Relaxed crystal structures

TbSb (Fm-3m), relaxed in r2SCAN+rVV10:
{"group": "Fm-3m", "cell": {"a": 6.184}, "sites": [["Tb", "4a", 0, 0, 0], ["Sb", "4b", 0.5, 0.5, 0.5]]}

TbSb (P63/mmc), no spin, relaxed in r2SCAN+rVV10:
{"group": "P6_3/mmc", "cell": {"a": 4.355, "c": 14.644}, "sites": [["Tb", "4f", "1/3", "2/3", 0.6219], ["Sb", "2a", 0, 0, 0], ["Sb", "2c", "1/3", "2/3", 0.25]]}

PbTe (Fm-3m), no spin, relaxed in r2SCAN+rVV10:
{"group": "Fm-3m", "cell": {"a": 6.493}, "sites": [["Pb", "4a", 0, 0, 0], ["Te", "4b", 0.5, 0.5, 0.5]]}
